Relaxed structures: Si0.09375Ge0.90625/Si0.875Ge0.125 on Si0.25Ge0.75(110)

Each layer is strained to the substrate's lattice, and an alloy is one quasirandom cell.

A superlattice of the two layers (Ge66Si62), relaxed in r2SCAN:
128
Lattice="7.9139 0 0 0 11.192 0 0 0 31.2226" pbc="T T T"
Si 0.003 0.046 0.997
Ge 3.955 0.032 0.965
Ge 1.978 4.151 0.982
Ge 5.934 4.162 0.965
Ge 0.002 5.581 0.989
Ge 3.953 5.596 0.966
Ge 1.951 9.81 0.967
Ge 5.963 9.832 1.006
Si 0.004 1.371 2.961
Ge 3.953 1.393 2.988
Ge 1.947 2.775 3.003
Ge 5.965 2.772 2.977
Ge 0.004 6.98 2.989
Ge 3.952 6.986 2.977
Ge 1.975 8.41 2.975
Ge 5.939 8.404 2.992
Ge 0.004 0.033 4.962
Ge 3.952 0.006 4.99
Ge 1.968 4.157 5.023
Ge 5.944 4.18 4.978
Ge 0.005 5.595 4.996
Ge 3.95 5.587 4.985
Ge 1.971 9.792 4.981
Ge 5.942 9.799 4.994
Ge 0.027 1.394 7.011
Ge 3.929 1.416 6.986
Si 1.973 2.793 6.996
Ge 5.94 2.796 6.987
Ge 3.957 6.997 6.989
Ge 7.913 6.99 6.992
Ge 1.969 8.409 6.991
Ge 5.944 8.411 6.996
Si 0.003 0.03 9.001
Ge 3.952 0.009 8.983
Ge 1.974 4.161 8.965
Ge 5.938 4.186 8.989
Ge 0.005 5.592 8.985
Ge 3.951 5.587 8.985
Ge 1.946 9.817 8.989
Ge 5.967 9.824 8.989
Si 0.001 1.37 10.947
Ge 3.956 1.392 10.987
Ge 1.946 2.77 10.979
Ge 5.968 2.77 10.98
Ge 0.004 6.983 10.989
Ge 3.952 6.991 10.98
Ge 1.974 8.405 10.982
Ge 5.94 8.405 10.983
Ge 0.004 0.039 12.95
Ge 3.953 0.013 12.997
Ge 1.97 4.151 13.003
Ge 5.943 4.174 12.983
Ge 0.005 5.595 12.995
Ge 3.951 5.584 12.979
Ge 1.972 9.791 12.984
Ge 5.942 9.797 12.989
Ge 0.029 1.402 14.996
Ge 3.927 1.402 15.014
Si 1.978 2.816 15.001
Ge 5.935 2.813 15.012
Ge 0.001 6.974 15.008
Ge 3.956 6.972 14.998
Ge 1.976 8.414 15.002
Ge 5.938 8.41 14.999
Si 1.979 4.206 16.914
Si 0.001 5.561 16.946
Si 3.956 5.563 16.948
Si 5.935 9.826 16.935
Si 0.002 11.165 16.94
Si 3.955 11.164 16.95
Si 5.935 4.229 16.951
Si 1.979 9.817 16.952
Si 3.964 1.42 18.815
Si 7.908 1.418 18.816
Si 1.981 2.756 18.782
Si 5.934 2.789 18.823
Si 3.963 7.011 18.822
Si 7.908 7.01 18.815
Si 1.979 8.356 18.807
Si 5.935 8.389 18.812
Si 3.981 0.025 20.72
Si 7.892 0.017 20.726
Ge 1.982 4.198 20.708
Si 5.932 4.205 20.728
Si 3.979 5.6 20.725
Si 7.892 5.578 20.695
Ge 1.985 9.816 20.724
Si 5.932 9.835 20.693
Si 3.965 1.412 22.641
Si 7.907 1.411 22.645
Si 5.936 2.793 22.64
Ge 0.022 6.988 22.636
Si 3.938 6.986 22.642
Ge 5.909 8.409 22.633
Si 1.979 2.766 22.651
Si 2.006 8.385 22.657
Si 1.981 4.194 24.543
Si 5.933 4.206 24.541
Si 3.957 5.573 24.544
Si 1.984 9.807 24.545
Si 0 11.181 24.549
Si 3.959 11.186 24.545
Si 0 5.553 24.562
Si 5.933 9.832 24.565
Si 3.961 1.42 26.432
Si 7.911 1.418 26.446
Si 1.983 2.762 26.42
Si 5.932 2.791 26.438
Si 3.964 7.007 26.436
Si 7.908 7.006 26.431
Si 1.98 8.36 26.419
Si 5.935 8.389 26.436
Si 3.981 0.018 28.331
Ge 1.981 4.204 28.344
Si 5.933 4.21 28.341
Si 3.978 5.602 28.348
Si 7.892 5.577 28.313
Ge 1.984 9.817 28.338
Si 5.932 9.837 28.314
Si 7.892 0.009 28.354
Si 3.966 1.428 30.229
Si 5.94 2.775 30.23
Ge 0.02 7.006 30.233
Si 3.939 7.012 30.247
Ge 5.914 8.409 30.243
Si 7.905 1.405 30.271
Si 1.975 2.743 30.259
Si 1.999 8.38 30.26
